Relaxed structures: Pnma CoB(001) on Imma Zn2SnO4(011) [spinel (111)]

4 cells of CoB(001) on 2 of Zn2SnO4(011), with [1-10] along [100]; the film is strained by +2.9% and −0.1% in the plane and −0.8% along its normal. The learned potential PET-MAD placed the film on the substrate, for up to three pairs of terminations. DFT then relaxed up to 6 Å on each side of the interface, with the rest of the substrate held and the rest of the film rigid, and the same atoms of each slab alone.

The interface (48 B, 48 Co, 80 O, 20 Sn and 40 Zn atoms), relaxed in r2SCAN+rVV10:
236
Lattice="5.9844 0 0 0 10.6713 0 0 0 50.4" pbc="T T F"
O 0.385 3.166 6.929
O 3.375 8.499 6.933
O 3.368 1.16 7.065
O 0.375 6.496 7.068
Zn 1.829 2.198 7.724
Zn 4.825 7.536 7.72
Zn 4.784 2.167 8.106
Sn 0.211 4.777 8.13
Zn 1.789 7.5 8.111
Sn 3.202 10.115 8.13
O 1.658 0.525 9.156
O 3.006 3.026 9.193
O 4.651 5.859 9.153
O 0.009 8.362 9.194
O 4.524 0.464 9.374
O 5.816 3.26 9.401
O 1.532 5.799 9.377
O 2.813 8.6 9.402
Zn 3.155 4.82 10.034
Zn 0.162 10.155 10.034
Sn 3.001 1.45 10.511
Sn 0.007 6.785 10.511
Zn -0.001 3.353 11.282
Zn 2.991 8.686 11.284
O 1.611 2.333 11.828
O 5.977 5.226 11.847
O 4.604 7.669 11.83
O 2.985 10.561 11.846
O 4.368 2.323 11.854
O 1.374 7.657 11.853
O 3.014 4.961 11.992
O 0.022 10.297 11.992
Zn 1.496 0.585 13.097
Zn 4.488 0.585 13.097
Sn 2.992 3.253 13.097
Zn 1.496 5.92 13.097
Zn 4.488 5.92 13.097
Sn 0 8.588 13.097
O 2.992 1.537 14.203
O 0 6.873 14.203
O 0 1.331 14.351
O 1.593 4.168 14.359
O 4.391 4.168 14.359
O 2.992 6.667 14.351
O 1.399 9.504 14.359
O 4.585 9.504 14.359
Zn 0 3.172 15.076
Zn 2.992 8.508 15.076
Sn 2.992 5.075 15.627
Sn 0 10.41 15.627
Zn 2.992 1.641 16.178
Zn 0 6.977 16.178
O 1.399 0.645 16.896
O 4.585 0.645 16.896
O 2.992 3.482 16.904
O 1.593 5.981 16.896
O 4.391 5.981 16.896
O 0 8.818 16.904
O 0 3.276 17.052
O 2.992 8.612 17.052
Sn 0 1.561 18.158
Zn 1.496 4.229 18.158
Zn 4.488 4.229 18.158
Sn 2.992 6.897 18.158
Zn 1.496 9.565 18.158
Zn 4.488 9.565 18.158
O 2.992 5.181 19.263
O 0 10.517 19.263
O 1.399 2.477 19.419
O 4.585 2.477 19.419
O 0 4.975 19.411
O 1.593 7.812 19.419
O 4.391 7.812 19.419
O 2.992 10.311 19.411
Zn 2.992 1.48 20.137
Zn 0 6.816 20.137
Sn 0 3.383 20.688
Sn 2.992 8.719 20.688
Zn 2.992 5.286 21.239
Zn 0 10.621 21.239
O 0 1.791 21.964
O 1.399 4.289 21.956
O 4.585 4.289 21.956
O 2.992 7.126 21.964
O 1.593 9.625 21.956
O 4.391 9.625 21.956
O 2.992 1.585 22.113
O 0 6.921 22.113
Zn 1.496 2.537 23.218
Zn 4.488 2.537 23.218
Sn 0 5.205 23.218
Zn 1.496 7.873 23.218
Zn 4.488 7.873 23.218
Sn 2.992 10.541 23.218
O 0 3.49 24.323
O 2.992 8.825 24.323
O 1.593 0.785 24.48
O 4.391 0.785 24.48
O 2.992 3.284 24.472
O 1.399 6.121 24.48
O 4.585 6.121 24.48
O 0 8.619 24.472
Zn 2.992 5.125 25.197
Zn 0 10.46 25.197
Sn 2.992 1.692 25.748
Sn 0 7.027 25.748
Zn 0 3.594 26.299
Zn 2.992 8.93 26.299
O 2.985 0.097 27.021
O 1.585 2.603 27.014
O 4.384 2.596 27.021
O 5.977 5.432 27.021
O 1.392 7.931 27.021
O 4.577 7.939 27.014
O 2.941 5.242 27.159
O 5.934 10.578 27.159
Zn 1.444 0.848 28.223
Zn 4.436 6.183 28.223
Zn 4.474 0.826 28.319
Sn 2.991 3.53 28.271
Zn 1.482 6.162 28.319
Sn 5.983 8.866 28.271
O 2.953 1.778 29.321
O 5.945 7.114 29.321
O 4.39 4.461 29.442
O 1.398 9.797 29.442
O 5.971 1.592 29.566
O 1.69 4.406 29.623
O 2.979 6.928 29.566
O 4.683 9.742 29.623
Zn 5.98 3.486 30.052
Zn 2.988 8.822 30.052
Sn 0.112 0.074 30.956
Sn 3.104 5.41 30.956
Zn 2.607 1.727 31.199
Zn 5.6 7.062 31.199
O 4.175 0.526 31.797
O 1.183 5.862 31.797
O 5.213 3.566 31.908
O 2.221 8.902 31.909
Co 1.694 0.093 32.953
Co 4.687 5.429 32.953
B 5.705 3.232 33.111
B 2.712 8.567 33.111
B 4.307 0.402 33.153
Co 3.523 2.781 33.164
B 1.315 5.738 33.153
Co 0.531 8.116 33.164
B 1.802 1.942 33.889
B 4.794 7.278 33.889
B 3.139 4.679 33.962
B 0.147 10.015 33.962
Co 5.723 1.481 34.102
Co 1.258 3.964 34.127
Co 2.731 6.816 34.102
Co 4.25 9.299 34.127
B 1.305 0.472 34.945
Co 3.365 0.922 34.917
B 4.297 5.807 34.945
Co 0.373 6.257 34.917
B 2.845 3.077 34.973
Co 4.86 3.773 34.974
B 5.837 8.413 34.973
Co 1.868 9.109 34.974
B 5.082 1.785 35.933
B 2.09 7.12 35.933
Co 1.205 2.281 35.972
B 0.616 4.419 35.95
Co 2.664 4.995 35.955
Co 4.197 7.617 35.972
B 3.608 9.754 35.95
Co 5.656 10.331 35.955
Co 2.032 0.037 36.907
B 4.059 0.595 36.887
Co 3.516 2.697 36.888
B 5.564 3.263 36.879
Co 5.024 5.373 36.907
B 1.067 5.931 36.887
Co 0.523 8.032 36.888
B 2.571 8.599 36.879
Co 5.762 1.359 37.858
B 1.814 1.932 37.86
Co 1.274 4.027 37.858
B 3.31 4.6 37.86
Co 2.77 6.695 37.858
B 4.806 7.268 37.86
Co 4.266 9.363 37.858
B 0.318 9.935 37.86
B 1.363 0.427 38.819
Co 3.399 1 38.818
B 2.859 3.095 38.819
Co 4.895 3.668 38.818
B 4.355 5.763 38.819
Co 0.406 6.336 38.818
B 5.851 8.431 38.819
Co 1.903 9.004 38.818
B 5.102 1.763 39.769
Co 1.162 2.324 39.775
B 0.614 4.431 39.769
Co 2.658 4.992 39.775
B 2.11 7.098 39.769
Co 4.154 7.659 39.775
B 3.606 9.766 39.769
Co 5.65 10.327 39.775
Co 2.02 0.035 40.722
B 4.054 0.602 40.72
Co 3.516 2.703 40.722
B 5.55 3.27 40.72
Co 5.012 5.371 40.722
B 1.062 5.938 40.72
Co 0.524 8.039 40.722
B 2.558 8.606 40.72
Co 5.784 1.352 41.627
Co 1.296 4.02 41.627
Co 2.792 6.688 41.627
Co 4.288 9.356 41.627
B 1.843 1.918 41.721
B 3.339 4.585 41.721
B 4.835 7.253 41.721
B 0.347 9.921 41.721
B 1.381 0.421 42.683
Co 3.421 0.978 42.703
B 2.877 3.089 42.683
Co 4.917 3.646 42.703
B 4.373 5.757 42.683
Co 0.429 6.314 42.703
B 5.869 8.424 42.683
Co 1.925 8.982 42.703
B 5.094 1.766 43.434
B 0.606 4.434 43.434
B 2.102 7.102 43.434
B 3.598 9.77 43.434
Co 1.025 2.419 43.47
Co 2.521 5.087 43.47
Co 4.017 7.755 43.47
Co 5.513 10.423 43.47

The slab of Imma Zn2SnO4(011) [spinel (111)] alone (80 O, 20 Sn and 40 Zn atoms), relaxed in r2SCAN+rVV10:
140
Lattice="5.9844 0 0 0 10.6713 0 0 0 38.4" pbc="T T F"
O 0.385 3.166 6.624
O 3.375 8.499 6.628
O 3.368 1.16 6.76
O 0.375 6.496 6.763
Zn 1.829 2.198 7.419
Zn 4.825 7.536 7.415
Zn 4.784 2.167 7.801
Sn 0.211 4.777 7.825
Zn 1.789 7.5 7.806
Sn 3.202 10.115 7.825
O 4.651 5.859 8.848
O 1.658 0.525 8.851
O 3.006 3.026 8.888
O 0.009 8.362 8.889
O 4.524 0.464 9.069
O 5.816 3.26 9.096
O 1.532 5.799 9.072
O 2.813 8.6 9.098
Zn 3.155 4.82 9.729
Zn 0.162 10.155 9.729
Sn 3.001 1.45 10.206
Sn 0.007 6.785 10.206
Zn -0.001 3.353 10.977
Zn 2.991 8.686 10.979
O 1.611 2.333 11.523
O 4.368 2.323 11.549
O 5.977 5.226 11.542
O 1.374 7.657 11.548
O 4.604 7.669 11.525
O 2.985 10.561 11.541
O 3.014 4.961 11.687
O 0.022 10.297 11.687
Zn 1.496 0.585 12.792
Zn 4.488 0.585 12.792
Sn 2.992 3.253 12.792
Zn 1.496 5.92 12.792
Zn 4.488 5.92 12.792
Sn 0 8.588 12.792
O 2.992 1.537 13.898
O 0 6.873 13.898
O 0 1.331 14.046
O 2.992 6.667 14.046
O 1.593 4.168 14.054
O 4.391 4.168 14.054
O 1.399 9.504 14.054
O 4.585 9.504 14.054
Zn 0 3.172 14.771
Zn 2.992 8.508 14.771
Sn 2.992 5.075 15.322
Sn 0 10.41 15.322
Zn 2.992 1.641 15.873
Zn 0 6.977 15.873
O 1.399 0.645 16.591
O 4.585 0.645 16.591
O 2.992 3.482 16.599
O 1.593 5.981 16.591
O 4.391 5.981 16.591
O 0 8.818 16.599
O 0 3.276 16.747
O 2.992 8.612 16.747
Sn 0 1.561 17.853
Zn 1.496 4.229 17.853
Zn 4.488 4.229 17.853
Sn 2.992 6.897 17.853
Zn 1.496 9.565 17.853
Zn 4.488 9.565 17.853
O 2.992 5.181 18.958
O 0 10.517 18.958
O 1.399 2.477 19.114
O 4.585 2.477 19.114
O 0 4.975 19.106
O 1.593 7.812 19.114
O 4.391 7.812 19.114
O 2.992 10.311 19.106
Zn 2.992 1.48 19.832
Zn 0 6.816 19.832
Sn 0 3.383 20.383
Sn 2.992 8.719 20.383
Zn 2.992 5.286 20.934
Zn 0 10.621 20.934
O 0 1.791 21.66
O 1.399 4.289 21.651
O 4.585 4.289 21.651
O 2.992 7.126 21.66
O 1.593 9.625 21.651
O 4.391 9.625 21.651
O 2.992 1.585 21.808
O 0 6.921 21.808
Zn 1.496 2.537 22.913
Zn 4.488 2.537 22.913
Sn 0 5.205 22.913
Zn 1.496 7.873 22.913
Zn 4.488 7.873 22.913
Sn 2.992 10.541 22.913
O 0 3.49 24.018
O 2.992 8.825 24.018
O 1.593 0.785 24.175
O 4.391 0.785 24.175
O 2.992 3.284 24.167
O 1.399 6.121 24.175
O 4.585 6.121 24.175
O 0 8.619 24.167
Zn 2.992 5.125 24.892
Zn 0 10.46 24.892
Sn 2.992 1.692 25.443
Sn 0 7.027 25.443
Zn 0 3.594 25.994
Zn 2.992 8.93 25.994
O 3.027 0.09 26.694
O 1.579 2.572 26.728
O 4.372 2.606 26.705
O 0.035 5.426 26.694
O 1.379 7.941 26.706
O 4.572 7.908 26.729
O 2.94 5.205 26.874
O 5.932 10.541 26.874
Zn 1.546 0.779 27.895
Zn 4.538 6.114 27.895
Zn 4.622 0.927 27.959
Sn 2.929 3.478 28.02
Zn 1.63 6.263 27.959
Sn 5.921 8.814 28.02
O 4.41 4.394 29.02
O 1.418 9.729 29.021
O 3.113 1.706 29.066
O 0.121 7.041 29.066
O 0.209 1.691 29.257
O 3.201 7.027 29.257
O 1.754 4.426 29.458
O 4.746 9.762 29.457
Zn 5.958 3.56 29.915
Zn 2.966 8.895 29.915
Sn 0.389 0.125 30.573
Sn 3.381 5.46 30.573
Zn 3.502 0.938 30.845
Zn 0.509 6.273 30.845
O 5.166 4.992 31.341
O 2.174 10.327 31.341
O 5.097 0.898 31.795
O 2.105 6.234 31.795

The strained slab of Pnma CoB(001) alone (48 B and 48 Co atoms), relaxed in r2SCAN+rVV10:
96
Lattice="5.9844 0 0 0 10.6713 0 0 0 24" pbc="T T F"
B 4.055 0.607 6.92
Co 3.603 2.643 6.855
B 5.552 3.275 6.92
Co 5.099 5.311 6.855
B 1.064 5.943 6.92
Co 0.611 7.978 6.855
B 2.559 8.611 6.92
Co 2.107 10.647 6.855
B 1.754 1.974 7.621
B 3.251 4.642 7.621
B 4.747 7.309 7.621
B 0.259 9.977 7.621
Co 5.688 1.425 7.653
Co 1.2 4.093 7.653
Co 2.696 6.762 7.653
Co 4.192 9.429 7.653
B 1.298 0.47 8.61
B 2.794 3.138 8.609
B 4.29 5.805 8.61
B 5.786 8.473 8.609
Co 3.347 1.029 8.712
Co 4.844 3.696 8.712
Co 0.356 6.364 8.712
Co 1.851 9.032 8.712
B 5.076 1.782 9.61
Co 1.137 2.342 9.584
B 0.587 4.45 9.61
Co 2.633 5.01 9.584
B 2.084 7.118 9.61
Co 4.129 7.678 9.584
B 3.58 9.786 9.61
Co 5.625 10.345 9.584
Co 1.984 0.061 10.576
B 4.037 0.616 10.572
Co 3.481 2.729 10.576
B 5.534 3.284 10.572
Co 4.977 5.397 10.576
B 1.046 5.952 10.573
Co 0.488 8.065 10.576
B 2.542 8.62 10.572
Co 5.737 1.381 11.52
B 1.789 1.954 11.522
Co 1.249 4.049 11.52
B 3.285 4.622 11.522
Co 2.745 6.717 11.52
B 4.781 7.29 11.522
Co 4.241 9.385 11.52
B 0.293 9.958 11.522
B 1.338 0.449 12.481
Co 3.374 1.023 12.48
B 2.834 3.117 12.481
Co 4.87 3.69 12.48
B 4.33 5.785 12.481
Co 0.382 6.358 12.48
B 5.827 8.453 12.481
Co 1.878 9.026 12.48
B 5.077 1.785 13.431
Co 1.137 2.346 13.437
B 0.589 4.453 13.431
Co 2.633 5.014 13.437
B 2.085 7.121 13.431
Co 4.13 7.682 13.437
B 3.581 9.789 13.431
Co 5.626 10.35 13.437
Co 1.995 0.057 14.384
B 4.029 0.624 14.383
Co 3.491 2.725 14.384
B 5.525 3.292 14.383
Co 4.987 5.393 14.384
B 1.037 5.96 14.383
Co 0.499 8.061 14.384
B 2.533 8.628 14.383
Co 5.759 1.374 15.289
Co 1.271 4.042 15.289
Co 2.767 6.71 15.289
Co 4.263 9.378 15.289
B 1.818 1.94 15.383
B 3.314 4.608 15.383
B 4.81 7.276 15.383
B 0.322 9.943 15.383
B 1.356 0.443 16.345
B 2.852 3.111 16.345
B 4.348 5.779 16.345
B 5.844 8.447 16.345
Co 3.396 1 16.366
Co 4.892 3.668 16.366
Co 0.404 6.336 16.366
Co 1.9 9.004 16.366
B 5.069 1.788 17.096
Co 1 2.442 17.133
B 0.581 4.456 17.096
Co 2.496 5.109 17.133
B 2.077 7.124 17.096
Co 3.992 7.777 17.133
B 3.573 9.792 17.096
Co 5.488 10.445 17.133

The interface (48 B, 48 Co, 80 O, 20 Sn and 40 Zn atoms), relaxed in r2SCAN+rVV10:
236
Lattice="5.9844 0 0 0 10.6713 0 0 0 50.4" pbc="T T F"
O 0.385 3.166 7.035
O 3.375 8.499 7.039
O 3.368 1.16 7.17
O 0.375 6.496 7.174
Zn 1.829 2.198 7.829
Zn 4.825 7.536 7.825
Zn 4.784 2.167 8.211
Sn 0.211 4.777 8.236
Zn 1.789 7.5 8.217
Sn 3.202 10.115 8.236
O 1.658 0.525 9.261
O 3.006 3.026 9.298
O 4.651 5.859 9.259
O 0.009 8.362 9.3
O 4.524 0.464 9.48
O 5.816 3.26 9.507
O 1.532 5.799 9.482
O 2.813 8.6 9.508
Zn 3.155 4.82 10.139
Zn 0.162 10.155 10.139
Sn 3.001 1.45 10.617
Sn 0.007 6.785 10.616
Zn -0.001 3.353 11.388
Zn 2.991 8.686 11.39
O 1.611 2.333 11.934
O 4.604 7.669 11.935
O 4.368 2.323 11.96
O 5.977 5.226 11.952
O 1.374 7.657 11.958
O 2.985 10.561 11.952
O 3.014 4.961 12.097
O 0.022 10.297 12.098
Zn 1.496 0.585 13.203
Zn 4.488 0.585 13.203
Sn 2.992 3.253 13.203
Zn 1.496 5.92 13.203
Zn 4.488 5.92 13.203
Sn 0 8.588 13.203
O 2.992 1.537 14.308
O 0 6.873 14.308
O 0 1.331 14.456
O 1.593 4.168 14.465
O 4.391 4.168 14.465
O 2.992 6.667 14.456
O 1.399 9.504 14.465
O 4.585 9.504 14.465
Zn 0 3.172 15.182
Zn 2.992 8.508 15.182
Sn 2.992 5.075 15.733
Sn 0 10.41 15.733
Zn 2.992 1.641 16.284
Zn 0 6.977 16.284
O 1.399 0.645 17.001
O 4.585 0.645 17.001
O 2.992 3.482 17.01
O 1.593 5.981 17.001
O 4.391 5.981 17.001
O 0 8.818 17.01
O 0 3.276 17.158
O 2.992 8.612 17.158
Sn 0 1.561 18.263
Zn 1.496 4.229 18.263
Zn 4.488 4.229 18.263
Sn 2.992 6.897 18.263
Zn 1.496 9.565 18.263
Zn 4.488 9.565 18.263
O 2.992 5.181 19.369
O 0 10.517 19.369
O 1.399 2.477 19.525
O 4.585 2.477 19.525
O 0 4.975 19.517
O 1.593 7.812 19.525
O 4.391 7.812 19.525
O 2.992 10.311 19.517
Zn 2.992 1.48 20.242
Zn 0 6.816 20.242
Sn 0 3.383 20.793
Sn 2.992 8.719 20.793
Zn 2.992 5.286 21.345
Zn 0 10.621 21.345
O 0 1.791 22.07
O 1.399 4.289 22.062
O 4.585 4.289 22.062
O 2.992 7.126 22.07
O 1.593 9.625 22.062
O 4.391 9.625 22.062
O 2.992 1.585 22.218
O 0 6.921 22.218
Zn 1.496 2.537 23.324
Zn 4.488 2.537 23.324
Sn 0 5.205 23.324
Zn 1.496 7.873 23.324
Zn 4.488 7.873 23.324
Sn 2.992 10.541 23.324
O 0 3.49 24.429
O 2.992 8.825 24.429
O 1.593 0.785 24.585
O 4.391 0.785 24.585
O 2.992 3.284 24.577
O 1.399 6.121 24.585
O 4.585 6.121 24.585
O 0 8.619 24.577
Zn 2.992 5.125 25.303
Zn 0 10.46 25.303
Sn 2.992 1.692 25.854
Sn 0 7.027 25.854
Zn 0 3.594 26.405
Zn 2.992 8.93 26.405
O 2.946 0.069 27.086
O 1.589 2.588 27.125
O 4.418 2.575 27.118
O 5.976 5.43 27.136
O 1.399 7.927 27.147
O 4.59 7.941 27.134
O 2.993 5.223 27.269
O 0.003 10.563 27.299
Zn 4.455 0.715 28.3
Zn 1.459 0.815 28.319
Sn 3.016 3.517 28.379
Zn 1.5 6.126 28.43
Zn 4.415 6.182 28.396
Sn 0.014 8.822 28.421
O 3.096 1.711 29.294
O 5.94 7.05 29.444
O 1.646 4.373 29.643
O 4.583 9.783 29.587
O 4.328 4.428 29.699
O 2.956 6.841 29.736
O 1.273 9.648 29.816
O 0.345 1.558 29.954
Zn 5.954 3.476 30.105
Zn 3.035 8.725 30.398
Zn 2.161 1.462 30.943
Sn 2.967 5.303 31.176
Sn 5.788 10.573 31.167
Zn 5.847 7.081 31.332
O 2.867 10.424 31.707
O 4.268 8.099 31.949
O 2.887 2.866 31.998
O 0.054 4.206 31.954
B 3.778 2.237 32.869
Co 4.269 0.311 33.021
B 5.286 4.696 33.016
Co 1.245 5.507 32.975
B 2.332 10.11 32.966
Co 5.72 2.591 33.14
Co 2.724 7.874 33.099
B 0.815 7.432 33.167
Co 0.729 0.344 33.837
Co 3.731 5.539 33.835
Co 5.123 8.405 33.782
B 1.203 8.986 33.829
B 5.622 6.298 33.908
B 2.684 0.986 34.015
Co 2.19 3.027 33.969
B 4.281 3.58 34.059
B 0.508 2.245 34.925
Co 0.015 4.379 34.941
B 2.001 4.928 34.879
B 3.469 7.562 34.892
Co 2.984 9.68 34.875
B 4.981 10.278 34.856
Co 4.449 1.67 34.977
Co 1.478 6.963 34.971
B 3.077 6.037 35.84
Co 5.055 6.653 35.818
B 4.553 8.74 35.81
Co 0.575 9.3 35.797
B 0.053 0.718 35.863
Co 2.068 1.284 35.867
B 1.566 3.408 35.862
Co 3.594 3.981 35.879
B 3.792 2.066 36.838
Co 5.84 2.644 36.825
B 5.295 4.745 36.825
Co 1.352 5.306 36.83
B 0.795 7.408 36.822
Co 2.837 7.982 36.808
B 2.293 10.066 36.803
Co 4.336 10.613 36.811
Co 0.713 0.337 37.77
B 2.749 0.909 37.77
Co 2.209 3.004 37.77
B 4.245 3.577 37.77
Co 3.705 5.672 37.77
B 5.742 6.245 37.77
Co 5.201 8.34 37.77
B 1.253 8.913 37.77
Co 4.453 1.671 38.734
B 0.505 2.244 38.736
Co 5.949 4.339 38.734
B 2.001 4.912 38.736
Co 1.461 7.007 38.734
B 3.497 7.58 38.736
Co 2.957 9.675 38.734
B 4.993 10.247 38.736
B 0.055 0.736 39.68
Co 2.087 1.304 39.653
B 1.551 3.404 39.68
Co 3.583 3.972 39.653
B 3.047 6.071 39.68
Co 5.079 6.64 39.653
B 4.543 8.739 39.68
Co 0.591 9.308 39.653
B 3.825 2.047 40.636
B 5.321 4.715 40.636
B 0.833 7.382 40.636
B 2.329 10.05 40.636
Co 5.818 2.647 40.655
Co 1.329 5.315 40.655
Co 2.825 7.983 40.655
Co 4.322 10.651 40.655
Co 0.766 0.307 41.521
Co 2.262 2.975 41.521
Co 3.759 5.643 41.521
Co 5.255 8.311 41.521
B 2.719 0.923 41.596
B 4.215 3.591 41.596
B 5.711 6.259 41.596
B 1.223 8.927 41.596
Co 4.438 1.676 42.556
Co 5.934 4.344 42.556
Co 1.446 7.011 42.556
Co 2.942 9.679 42.556
B 0.34 2.35 42.773
B 1.836 5.018 42.773
B 3.332 7.686 42.773
B 4.828 10.354 42.773
B 0.095 0.723 43.372
Co 1.942 1.414 43.383
B 1.591 3.39 43.372
Co 3.438 4.082 43.383
B 3.087 6.058 43.372
Co 4.934 6.75 43.383
B 4.583 8.726 43.372
Co 0.445 9.417 43.383

The strained slab of Pnma CoB(001) alone (48 B and 48 Co atoms), relaxed in r2SCAN+rVV10:
96
Lattice="5.9844 0 0 0 10.6713 0 0 0 24" pbc="T T F"
Co 4.126 0.086 6.879
B 3.756 2.078 6.872
Co 5.622 2.753 6.879
B 5.252 4.746 6.872
Co 1.134 5.421 6.879
B 0.764 7.414 6.872
Co 2.631 8.089 6.878
B 2.26 10.082 6.872
B 2.496 1.044 7.414
B 3.994 3.71 7.416
B 5.488 6.379 7.414
B 1.002 9.046 7.417
Co 0.619 0.362 7.65
Co 2.116 3.032 7.65
Co 3.611 5.698 7.65
Co 5.108 8.367 7.65
Co 4.524 1.599 8.719
B 0.462 2.239 8.652
Co 0.035 4.267 8.719
B 1.957 4.907 8.652
Co 1.532 6.935 8.719
B 3.454 7.575 8.652
Co 3.028 9.602 8.719
B 4.949 10.243 8.652
B 0.1 0.678 9.616
Co 2.083 1.284 9.571
B 1.596 3.346 9.616
Co 3.579 3.952 9.571
B 3.092 6.013 9.616
Co 5.076 6.62 9.57
B 4.588 8.681 9.616
Co 0.587 9.288 9.571
B 3.792 2.045 10.563
Co 5.826 2.611 10.584
B 5.288 4.713 10.563
Co 1.338 5.279 10.585
B 0.8 7.38 10.563
Co 2.834 7.946 10.584
B 2.296 10.048 10.563
Co 4.33 10.614 10.585
Co 0.712 0.313 11.519
B 2.749 0.886 11.519
Co 2.208 2.981 11.519
B 4.245 3.553 11.519
Co 3.704 5.649 11.519
B 5.741 6.221 11.519
Co 5.2 8.316 11.519
B 1.253 8.889 11.519
Co 4.453 1.647 12.483
B 0.504 2.22 12.485
Co 5.949 4.315 12.483
B 2.001 4.888 12.485
Co 1.461 6.983 12.483
B 3.497 7.556 12.485
Co 2.957 9.651 12.483
B 4.993 10.224 12.485
B 0.055 0.712 13.429
Co 2.087 1.281 13.402
B 1.551 3.38 13.429
Co 3.583 3.949 13.402
B 3.047 6.048 13.429
Co 5.079 6.617 13.402
B 4.543 8.716 13.429
Co 0.591 9.284 13.402
B 3.824 2.023 14.386
Co 5.817 2.624 14.404
B 5.321 4.691 14.386
Co 1.329 5.292 14.404
B 0.832 7.359 14.386
Co 2.825 7.959 14.404
B 2.328 10.027 14.386
Co 4.321 10.627 14.404
Co 0.766 0.284 15.27
B 2.719 0.9 15.345
Co 2.262 2.951 15.27
B 4.215 3.568 15.345
Co 3.758 5.619 15.27
B 5.711 6.235 15.345
Co 5.254 8.287 15.27
B 1.223 8.903 15.345
Co 4.438 1.652 16.305
Co 5.934 4.32 16.305
Co 1.446 6.988 16.305
Co 2.942 9.656 16.305
B 0.34 2.326 16.522
B 1.836 4.994 16.522
B 3.332 7.662 16.522
B 4.828 10.33 16.522
B 0.095 0.699 17.121
Co 1.941 1.39 17.132
B 1.591 3.367 17.121
Co 3.437 4.058 17.132
B 3.087 6.035 17.121
Co 4.933 6.726 17.132
B 4.583 8.702 17.121
Co 0.445 9.394 17.132
